Relaxed structures from a DFT study of Sn on Al's site at the 1/2⟨110⟩ edge dislocation in Al (Fm-3m)

They can include metastable forms and reference structures, such as a clean host or a free molecule. Learned potentials proposed many of the starting structures, and made any amorphous part.

The defect in the dipole's cell (Al743Sn), relaxed in PBEsol with the first 502 atoms held:
744
Lattice="44.2214 0 0 0.0733 27.8419 2.4589 0 0 9.8355" pbc="T T T"
Al 5.705 1.381 0.748
Al 17.616 1.38 0.744
Al 8.663 1.494 0.717
Al 11.652 1.538 0.703
Al 14.649 1.497 0.713
Al 29.39 0.795 0.841
Al 26.454 0.918 0.82
Al 23.516 1.069 0.798
Al 2.763 1.239 0.775
Al 20.571 1.227 0.774
Al 29.549 7.71 0.784
Al 32.38 7.662 0.786
Al 35.214 7.672 0.785
Al 38.047 7.735 0.78
Al 26.724 7.805 0.781
Al 40.875 7.838 0.775
Al 23.913 7.932 0.781
Al 43.688 7.966 0.775
Al 2.254 8.104 0.787
Al 21.132 8.079 0.795
Al 18.395 8.247 0.841
Al 4.997 8.258 0.827
Al 7.69 8.405 0.917
Al 15.707 8.394 0.939
Al 10.361 8.413 1.019
Al 13.035 8.398 1.031
Al 7.086 3.719 1.524
Al 16.238 3.718 1.517
Al 10.112 3.793 1.476
Al 13.195 3.79 1.47
Al 33.798 3.027 1.644
Al 27.994 3.139 1.628
Al 30.898 3.052 1.641
Al 36.697 3.073 1.636
Al 39.597 3.172 1.621
Al 25.085 3.265 1.61
Al 42.499 3.298 1.605
Al 1.188 3.435 1.587
Al 22.164 3.411 1.589
Al 4.118 3.578 1.564
Al 19.221 3.568 1.561
Al 30.992 10.008 1.591
Al 28.193 10.083 1.593
Al 25.406 10.202 1.598
Al 0.751 10.38 1.605
Al 22.637 10.352 1.61
Al 3.505 10.539 1.625
Al 19.889 10.521 1.634
Al 25.61 17.272 1.602
Al 22.864 17.443 1.628
Al 20.097 17.596 1.641
Al 6.101 17.719 1.649
Al 17.312 17.719 1.646
Al 8.904 17.8 1.65
Al 11.71 17.828 1.65
Al 14.514 17.8 1.649
Al 6.241 10.697 1.658
Al 17.155 10.689 1.668
Al 8.977 10.79 1.696
Al 11.7 10.8 1.716
Al 14.421 10.78 1.704
Al 11.655 6.036 2.095
Al 8.524 6.027 2.199
Al 14.783 6.018 2.173
Al 5.454 5.922 2.335
Al 17.883 5.912 2.322
Al 32.364 5.342 2.441
Al 29.497 5.393 2.436
Al 35.23 5.352 2.439
Al 38.097 5.42 2.431
Al 26.625 5.492 2.425
Al 40.967 5.527 2.42
Al 23.745 5.62 2.411
Al 43.842 5.652 2.407
Al 2.512 5.784 2.388
Al 20.845 5.761 2.386
Al 26.855 12.482 2.41
Al 24.095 12.63 2.425
Al 21.346 12.799 2.448
Al 24.37 19.717 2.442
Al 22.008 26.727 2.445
Al 4.394 26.88 2.424
Al 19.069 26.879 2.423
Al 7.321 27.003 2.404
Al 16.133 27.007 2.401
Al 4.802 12.976 2.467
Al 18.598 12.964 2.473
Al 7.563 13.094 2.491
Al 10.326 13.146 2.512
Al 13.083 13.143 2.515
Al 15.841 13.085 2.497
Al 21.592 19.866 2.459
Al 18.784 19.995 2.46
Al 7.463 20.091 2.46
Al 10.297 20.148 2.455
Al 13.13 20.15 2.454
Al 15.961 20.096 2.456
Al 27.911 26.417 2.5
Al 24.955 26.569 2.469
Al 22.045 1.147 3.245
Al 1.297 1.166 3.244
Al 4.233 1.311 3.221
Al 19.095 1.305 3.219
Al 7.181 1.444 3.191
Al 16.135 1.446 3.186
Al 10.153 1.526 3.166
Al 13.155 1.528 3.164
Al 30.964 7.679 3.245
Al 33.797 7.66 3.245
Al 36.631 7.697 3.241
Al 28.135 7.753 3.241
Al 39.463 7.782 3.236
Al 25.316 7.866 3.239
Al 42.284 7.9 3.233
Al 0.865 8.034 3.237
Al 22.517 8.003 3.244
Al 25.527 14.91 3.235
Al 30.859 0.752 3.307
Al 27.922 0.852 3.29
Al 24.986 0.992 3.268
Al 3.632 8.179 3.261
Al 19.757 8.16 3.271
Al 6.349 8.34 3.325
Al 17.047 8.333 3.343
Al 22.78 15.08 3.26
Al 20.027 15.244 3.281
Al 6.145 15.385 3.292
Al 17.263 15.379 3.293
Al 8.927 15.467 3.3
Al 11.709 15.494 3.305
Al 14.488 15.464 3.302
Al 26.151 21.96 3.344
Al 23.22 22.108 3.301
Al 20.329 22.245 3.282
Al 5.983 22.359 3.272
Al 8.851 22.444 3.263
Al 14.583 22.448 3.261
Al 17.453 22.364 3.269
Al 11.717 22.477 3.258
Al 9.027 8.428 3.433
Al 11.697 8.394 3.499
Al 14.37 8.41 3.452
Al 11.652 3.796 3.923
Al 2.65 3.506 4.036
Al 20.697 3.488 4.035
Al 17.735 3.647 4
Al 5.596 3.651 4.005
Al 8.59 3.769 3.958
Al 14.726 3.768 3.95
Al 32.348 3.03 4.102
Al 35.247 3.042 4.1
Al 29.447 3.089 4.094
Al 38.147 3.118 4.088
Al 26.541 3.199 4.078
Al 41.047 3.233 4.072
Al 23.627 3.337 4.059
Al 43.952 3.366 4.055
Al 29.592 10.04 4.051
Al 26.798 10.138 4.054
Al 24.019 10.274 4.062
Al 21.261 10.434 4.079
Al 2.13 10.458 4.072
Al 4.874 10.62 4.099
Al 18.521 10.609 4.109
Al 15.787 10.747 4.146
Al 7.609 10.757 4.136
Al 24.239 17.359 4.075
Al 21.483 17.522 4.095
Al 18.706 17.662 4.103
Al 7.502 17.765 4.108
Al 10.307 17.821 4.109
Al 13.113 17.821 4.108
Al 15.914 17.766 4.107
Al 24.828 24.307 4.126
Al 21.895 24.46 4.102
Al 4.472 24.598 4.084
Al 18.979 24.6 4.082
Al 7.372 24.71 4.068
Al 16.072 24.715 4.065
Al 10.271 24.779 4.057
Al 13.17 24.782 4.056
Al 10.341 10.801 4.169
Al 13.059 10.794 4.173
Al 10.096 6.039 4.586
Al 13.213 6.032 4.57
Al 6.968 5.985 4.738
Al 16.353 5.978 4.715
Al 19.376 5.836 4.822
Al 3.973 5.853 4.828
Al 11.724 27.094 4.846
Al 33.797 5.339 4.899
Al 28.062 5.438 4.89
Al 30.931 5.361 4.898
Al 36.663 5.38 4.894
Al 39.532 5.47 4.885
Al 25.187 5.554 4.878
Al 42.403 5.588 4.873
Al 1.063 5.718 4.858
Al 22.299 5.689 4.859
Al 28.239 12.423 4.863
Al 25.473 12.552 4.875
Al 22.72 12.714 4.894
Al 3.424 12.899 4.914
Al 19.973 12.884 4.919
Al 6.181 13.042 4.938
Al 17.221 13.032 4.944
Al 25.742 19.634 4.881
Al 22.986 19.793 4.912
Al 20.191 19.933 4.919
Al 6.047 20.046 4.921
Al 17.374 20.05 4.917
Al 8.88 20.126 4.916
Al 14.546 20.129 4.914
Al 11.713 20.156 4.913
Al 26.432 26.49 4.943
Al 23.481 26.648 4.915
Al 2.931 26.811 4.892
Al 20.538 26.804 4.893
Al 5.857 26.946 4.872
Al 17.601 26.947 4.871
Al 8.787 27.05 4.854
Al 14.664 27.054 4.852
Al 8.945 13.128 4.961
Al 14.462 13.121 4.967
Al 11.705 13.151 4.976
Al 8.663 1.494 5.635
Al 11.652 1.538 5.621
Al 14.649 1.497 5.631
Al 26.454 0.919 5.738
Al 23.516 1.069 5.716
Al 2.763 1.239 5.692
Al 20.571 1.227 5.692
Al 5.705 1.381 5.666
Al 17.616 1.38 5.662
Al 29.549 7.71 5.702
Al 32.38 7.662 5.704
Al 35.214 7.672 5.702
Al 38.047 7.735 5.698
Al 26.724 7.805 5.698
Al 40.875 7.838 5.693
Al 23.913 7.932 5.698
Al 43.688 7.966 5.693
Al 2.254 8.104 5.704
Al 21.132 8.079 5.712
Al 4.997 8.258 5.745
Al 26.903 14.833 5.681
Al 24.154 14.994 5.707
Al 21.405 15.164 5.73
Al 4.758 15.325 5.746
Al 18.647 15.317 5.747
Al 21.772 22.178 5.749
Al 18.89 22.308 5.734
Al 7.418 22.407 5.726
Al 16.018 22.412 5.723
Al 10.284 22.468 5.719
Al 13.15 22.47 5.718
Al 29.39 0.795 5.759
Al 18.395 8.247 5.759
Al 7.69 8.405 5.835
Al 7.536 15.433 5.756
Al 15.876 15.428 5.757
Al 10.318 15.488 5.762
Al 13.099 15.486 5.763
Al 24.678 22.036 5.776
Al 10.361 8.413 5.937
Al 13.035 8.397 5.948
Al 15.707 8.394 5.856
Al 7.086 3.719 6.442
Al 16.238 3.718 6.435
Al 10.112 3.792 6.393
Al 13.195 3.789 6.388
Al 27.994 3.139 6.546
Al 39.597 3.172 6.539
Al 25.085 3.265 6.528
Al 42.499 3.298 6.522
Al 1.188 3.435 6.505
Al 22.164 3.411 6.507
Al 4.118 3.578 6.481
Al 19.221 3.568 6.479
Al 30.992 10.008 6.509
Al 28.193 10.083 6.511
Al 25.406 10.202 6.516
Al 0.751 10.38 6.522
Al 22.637 10.352 6.528
Al 3.505 10.539 6.543
Al 25.61 17.272 6.52
Al 22.864 17.443 6.545
Al 20.435 24.532 6.55
Al 5.922 24.658 6.534
Al 17.525 24.662 6.532
Al 8.822 24.752 6.52
Al 11.72 24.79 6.514
Al 14.621 24.756 6.518
Al 33.798 3.027 6.561
Al 30.898 3.052 6.558
Al 36.697 3.073 6.554
Al 19.889 10.521 6.552
Al 6.241 10.697 6.576
Al 17.155 10.689 6.586
Al 8.977 10.79 6.614
Al 11.7 10.8 6.634
Al 14.421 10.78 6.622
Al 20.097 17.596 6.559
Al 6.101 17.719 6.567
Al 17.312 17.719 6.564
Al 8.904 17.8 6.567
Al 11.71 17.828 6.567
Al 14.514 17.8 6.566
Al 26.307 24.227 6.601
Al 23.359 24.385 6.572
Al 11.655 6.036 7.013
Al 8.525 6.027 7.116
Al 14.782 6.018 7.09
Al 17.883 5.912 7.24
Al 38.097 5.42 7.349
Al 26.625 5.492 7.343
Al 40.967 5.527 7.338
Al 23.745 5.62 7.328
Al 43.842 5.652 7.325
Al 2.512 5.784 7.306
Al 20.845 5.761 7.304
Al 5.454 5.922 7.253
Al 26.855 12.481 7.327
Al 24.095 12.63 7.343
Al 4.394 26.88 7.342
Al 19.069 26.879 7.341
Al 7.321 27.003 7.321
Al 16.133 27.007 7.319
Al 10.255 27.081 7.307
Al 13.195 27.084 7.307
Al 32.364 5.342 7.358
Al 29.497 5.393 7.354
Al 35.23 5.352 7.356
Al 21.346 12.799 7.365
Al 4.802 12.976 7.385
Al 18.598 12.964 7.391
Al 7.563 13.094 7.408
Al 10.326 13.146 7.43
Al 13.083 13.143 7.433
Al 15.841 13.085 7.415
Al 24.37 19.717 7.36
Al 21.592 19.866 7.376
Al 18.784 19.995 7.377
Al 7.463 20.091 7.377
Al 10.297 20.148 7.373
Al 13.13 20.15 7.372
Al 15.961 20.096 7.374
Al 27.911 26.417 7.418
Al 24.955 26.569 7.387
Al 22.008 26.727 7.363
Al 4.233 1.311 8.139
Al 19.095 1.305 8.136
Al 7.181 1.444 8.108
Al 16.135 1.446 8.104
Al 10.153 1.526 8.083
Al 13.154 1.528 8.081
Al 30.859 0.752 8.224
Al 27.922 0.852 8.207
Al 24.986 0.992 8.185
Al 22.045 1.147 8.163
Al 1.297 1.166 8.161
Al 30.964 7.68 8.162
Al 33.797 7.66 8.162
Al 36.631 7.697 8.159
Al 28.135 7.753 8.158
Al 39.463 7.782 8.153
Al 25.316 7.866 8.156
Al 42.284 7.9 8.15
Al 0.865 8.034 8.155
Al 22.518 8.003 8.161
Al 3.632 8.179 8.178
Al 19.757 8.159 8.188
Al 6.349 8.34 8.242
Al 25.527 14.91 8.153
Al 22.78 15.08 8.178
Al 20.027 15.244 8.198
Al 6.145 15.385 8.21
Al 17.263 15.379 8.211
Al 8.927 15.467 8.218
Al 11.709 15.494 8.223
Al 14.488 15.464 8.22
Al 23.22 22.108 8.219
Al 20.329 22.245 8.2
Al 5.983 22.359 8.19
Al 8.851 22.444 8.18
Al 14.583 22.448 8.178
Al 17.453 22.364 8.187
Al 11.717 22.477 8.176
Al 17.047 8.334 8.26
Al 26.151 21.96 8.262
Al 9.026 8.428 8.35
Al 11.697 8.394 8.416
Al 14.37 8.41 8.369
Al 11.652 3.796 8.841
Al 17.735 3.647 8.917
Al 5.597 3.651 8.922
Al 8.59 3.769 8.875
Al 14.726 3.768 8.867
Al 32.348 3.03 9.02
Al 35.247 3.042 9.017
Al 29.447 3.089 9.011
Al 38.147 3.118 9.005
Al 26.541 3.199 8.996
Al 41.047 3.233 8.989
Al 23.627 3.337 8.976
Al 43.952 3.366 8.972
Al 2.649 3.506 8.953
Al 20.697 3.488 8.953
Al 29.592 10.04 8.968
Al 26.798 10.138 8.971
Al 24.019 10.274 8.979
Al 21.261 10.434 8.996
Al 2.13 10.458 8.99
Al 4.874 10.62 9.017
Al 18.522 10.609 9.026
Al 24.239 17.359 8.993
Al 21.483 17.522 9.012
Al 18.706 17.662 9.021
Al 7.502 17.765 9.025
Al 10.307 17.821 9.026
Al 13.113 17.821 9.025
Al 15.914 17.766 9.024
Al 24.828 24.307 9.044
Al 21.895 24.46 9.019
Al 4.472 24.598 9.001
Al 18.979 24.6 8.999
Al 7.372 24.71 8.985
Al 16.072 24.715 8.983
Al 10.271 24.779 8.975
Al 13.17 24.782 8.974
Al 15.787 10.747 9.063
Al 7.609 10.757 9.053
Al 10.341 10.801 9.086
Al 13.059 10.794 9.09
Al 10.095 6.039 9.503
Al 13.213 6.032 9.488
Al 16.352 5.978 9.631
Al 19.376 5.836 9.739
Al 3.973 5.853 9.745
Al 6.968 5.985 9.654
Al 33.797 5.339 9.816
Al 28.062 5.438 9.807
Al 30.931 5.361 9.815
Al 36.663 5.38 9.811
Al 39.532 5.47 9.802
Al 25.187 5.554 9.795
Al 42.403 5.588 9.79
Al 1.063 5.718 9.775
Al 22.299 5.689 9.777
Al 28.239 12.423 9.78
Al 25.473 12.552 9.792
Al 22.72 12.714 9.812
Al 3.424 12.899 9.832
Al 19.973 12.884 9.837
Al 25.742 19.634 9.798
Al 22.986 19.793 9.829
Al 20.191 19.933 9.836
Al 6.047 20.046 9.838
Al 17.374 20.05 9.834
Al 8.88 20.126 9.833
Al 14.546 20.129 9.831
Al 11.713 20.156 9.83
Al 23.481 26.648 9.833
Al 2.931 26.811 9.81
Al 20.538 26.804 9.81
Al 5.857 26.946 9.79
Al 17.601 26.948 9.788
Al 8.787 27.05 9.771
Al 11.724 27.094 9.764
Al 14.664 27.054 9.77
Al 6.181 13.042 9.855
Al 17.221 13.032 9.861
Al 8.945 13.128 9.878
Al 14.462 13.122 9.884
Al 11.705 13.151 9.893
Al 26.432 26.49 9.86
Al 26.903 14.833 10.599
Al 24.154 14.994 10.624
Al 21.405 15.164 10.648
Al 7.418 22.407 10.643
Al 16.018 22.412 10.64
Al 10.284 22.468 10.636
Al 13.15 22.47 10.635
Al 4.758 15.325 10.664
Al 18.647 15.317 10.664
Al 7.536 15.433 10.673
Al 15.876 15.428 10.674
Al 10.318 15.488 10.68
Al 13.099 15.486 10.681
Al 24.677 22.036 10.693
Al 21.772 22.178 10.667
Al 18.89 22.308 10.651
Al 17.525 24.662 11.449
Al 8.822 24.751 11.437
Al 11.72 24.79 11.431
Al 14.621 24.756 11.435
Al 26.307 24.227 11.519
Al 23.359 24.385 11.489
Al 20.435 24.532 11.468
Al 5.922 24.658 11.452
Al 10.255 27.081 12.225
Al 13.195 27.084 12.224
Al 35.266 0.747 0.845
Al 38.203 0.831 0.831
Al 41.133 0.957 0.814
Al 44.057 1.095 0.794
Al 32.324 0.733 0.852
Al 31.065 17.023 1.532
Al 33.78 16.999 1.523
Al 36.504 16.973 1.544
Al 33.795 9.984 1.591
Al 36.601 10.019 1.592
Al 39.407 10.105 1.593
Al 42.2 10.229 1.596
Al 28.338 17.106 1.567
Al 39.278 17.066 1.584
Al 42.013 17.278 1.615
Al 0.542 17.446 1.636
Al 3.312 17.597 1.646
Al 32.408 19.416 2.204
Al 35.042 19.379 2.221
Al 29.761 19.41 2.287
Sn 37.804 19.521 2.341
Al 32.403 12.323 2.396
Al 35.183 12.324 2.4
Al 29.626 12.375 2.4
Al 37.968 12.379 2.408
Al 40.749 12.496 2.416
Al 43.513 12.653 2.428
Al 2.048 12.816 2.445
Al 27.09 19.544 2.389
Al 40.603 19.553 2.422
Al 1.47 26.74 2.443
Al 43.298 19.724 2.455
Al 1.838 19.866 2.466
Al 4.641 19.992 2.464
Al 30.876 26.31 2.528
Al 33.861 26.295 2.536
Al 36.863 26.343 2.514
Al 39.828 26.466 2.486
Al 42.765 26.597 2.462
Al 31.038 14.684 3.189
Al 33.795 14.661 3.186
Al 36.555 14.672 3.207
Al 28.279 14.766 3.211
Al 39.323 14.76 3.231
Al 42.078 14.932 3.248
Al 33.796 0.728 3.309
Al 36.735 0.783 3.297
Al 39.667 0.889 3.282
Al 42.598 1.029 3.266
Al 0.614 15.094 3.267
Al 3.375 15.252 3.282
Al 41.555 21.984 3.332
Al 0.242 22.116 3.302
Al 3.116 22.244 3.284
Al 29.193 21.825 3.467
Al 38.62 21.98 3.454
Al 32.325 21.784 3.587
Al 35.413 21.774 3.567
Al 32.435 17.018 3.984
Al 35.16 17.015 3.991
Al 29.707 17.054 4.008
Al 26.974 17.182 4.044
Al 32.393 9.989 4.05
Al 35.198 9.996 4.051
Al 38.005 10.056 4.052
Al 40.805 10.164 4.053
Al 43.589 10.303 4.058
Al 37.895 17.018 4.065
Al 40.623 17.214 4.065
Al 43.377 17.371 4.087
Al 1.922 17.525 4.102
Al 4.705 17.662 4.107
Al 42.884 24.331 4.121
Al 1.574 24.468 4.102
Al 30.81 24.042 4.212
Al 33.874 24.029 4.231
Al 27.794 24.149 4.164
Al 36.917 24.078 4.187
Al 39.973 24.236 4.164
Al 31.107 19.406 4.694
Al 33.78 19.419 4.662
Al 36.441 19.362 4.827
Al 28.438 19.461 4.8
Al 31.015 12.343 4.856
Al 33.794 12.319 4.855
Al 36.576 12.349 4.864
Al 39.359 12.434 4.873
Al 42.131 12.575 4.879
Al 0.67 12.735 4.893
Al 39.181 19.506 4.905
Al 41.898 19.655 4.9
Al 0.437 19.797 4.925
Al 3.232 19.931 4.925
Al 41.309 26.541 4.941
Al 44.23 26.669 4.912
Al 32.369 26.289 4.994
Al 35.366 26.31 4.983
Al 29.389 26.355 4.975
Al 38.343 26.396 4.959
Al 32.418 14.668 5.642
Al 38.202 0.83 5.748
Al 41.131 0.954 5.731
Al 44.057 1.096 5.714
Al 29.66 14.717 5.658
Al 35.175 14.671 5.651
Al 37.939 14.717 5.686
Al 40.7 14.854 5.697
Al 43.457 15.011 5.715
Al 1.993 15.175 5.733
Al 4.55 22.304 5.737
Al 32.327 0.73 5.768
Al 35.267 0.746 5.763
Al 40.097 21.931 5.834
Al 43.015 22.05 5.771
Al 1.681 22.18 5.751
Al 37.04 21.806 5.92
Al 27.652 21.884 5.851
Al 30.769 21.793 6.005
Al 33.866 21.781 6.054
Al 31.073 17.028 6.45
Al 33.794 17.012 6.442
Al 33.796 9.986 6.509
Al 36.602 10.02 6.51
Al 39.406 10.105 6.511
Al 42.199 10.232 6.513
Al 36.521 17.02 6.493
Al 28.341 17.107 6.484
Al 39.262 17.129 6.524
Al 42.004 17.289 6.534
Al 0.537 17.449 6.555
Al 3.311 17.597 6.564
Al 29.295 24.081 6.646
Al 38.448 24.125 6.617
Al 41.422 24.266 6.603
Al 0.118 24.399 6.57
Al 3.024 24.535 6.552
Al 32.339 24.03 6.689
Al 35.417 24.036 6.656
Al 32.438 19.419 7.12
Al 29.773 19.412 7.2
Al 35.104 19.396 7.169
Al 32.404 12.324 7.313
Al 35.184 12.329 7.316
Al 29.626 12.375 7.317
Al 37.968 12.384 7.328
Al 40.746 12.503 7.332
Al 43.513 12.652 7.343
Al 37.805 19.428 7.258
Al 27.095 19.545 7.306
Al 40.532 19.574 7.326
Al 2.048 12.816 7.362
Al 43.27 19.725 7.373
Al 1.83 19.866 7.384
Al 4.638 19.992 7.382
Al 30.874 26.311 7.447
Al 33.873 26.287 7.448
Al 36.861 26.348 7.423
Al 39.824 26.457 7.405
Al 42.768 26.599 7.385
Al 1.47 26.739 7.361
Al 31.038 14.684 8.106
Al 33.795 14.662 8.102
Al 36.555 14.689 8.128
Al 28.279 14.766 8.127
Al 39.32 14.784 8.149
Al 33.795 0.729 8.227
Al 36.736 0.781 8.217
Al 39.669 0.891 8.198
Al 42.593 1.024 8.18
Al 42.081 14.926 8.164
Al 0.615 15.093 8.183
Al 3.375 15.253 8.199
Al 0.238 22.114 8.219
Al 3.116 22.243 8.202
Al 38.552 21.859 8.331
Al 41.555 21.98 8.255
Al 29.195 21.824 8.383
Al 35.429 21.81 8.435
Al 32.332 21.784 8.517
Al 32.43 17.014 8.901
Al 35.15 17.016 8.919
Al 29.705 17.054 8.923
Al 32.393 9.989 8.967
Al 35.198 9.994 8.968
Al 38.005 10.056 8.969
Al 40.805 10.163 8.969
Al 43.589 10.302 8.975
Al 37.888 17.079 8.965
Al 26.974 17.182 8.962
Al 40.639 17.198 8.982
Al 43.381 17.368 9.004
Al 1.923 17.525 9.018
Al 4.705 17.662 9.025
Al 42.88 24.328 9.043
Al 1.571 24.467 9.02
Al 30.808 24.04 9.131
Al 33.878 24.036 9.142
Al 27.794 24.148 9.081
Al 36.933 24.103 9.082
Al 39.933 24.186 9.065
Al 31.101 19.406 9.605
Al 33.765 19.412 9.585
Al 36.432 19.438 9.601
Al 28.436 19.46 9.717
Al 39.188 19.485 9.688
Al 31.013 12.341 9.773
Al 33.792 12.314 9.771
Al 36.575 12.344 9.779
Al 39.36 12.433 9.786
Al 42.134 12.568 9.795
Al 0.671 12.733 9.811
Al 41.895 19.645 9.816
Al 0.436 19.796 9.836
Al 3.231 19.931 9.843
Al 44.23 26.668 9.831
Al 32.369 26.29 9.909
Al 35.367 26.312 9.902
Al 29.39 26.355 9.893
Al 38.348 26.4 9.874
Al 41.296 26.525 9.851
Al 29.657 14.715 10.575
Al 32.412 14.662 10.56
Al 35.168 14.653 10.567
Al 37.939 14.703 10.59
Al 40.708 14.832 10.611
Al 43.461 15.006 10.633
Al 1.995 15.174 10.651
Al 40.073 21.906 10.738
Al 43.012 22.045 10.691
Al 1.679 22.179 10.668
Al 4.55 22.304 10.654
Al 27.652 21.883 10.769
Al 36.954 21.923 10.797
Al 30.765 21.79 10.924
Al 33.894 21.784 10.964
Al 38.452 24.141 11.539
Al 41.412 24.258 11.507
Al 0.116 24.397 11.488
Al 3.023 24.534 11.469
Al 32.342 24.026 11.602
Al 29.293 24.081 11.565
Al 35.387 24.064 11.6
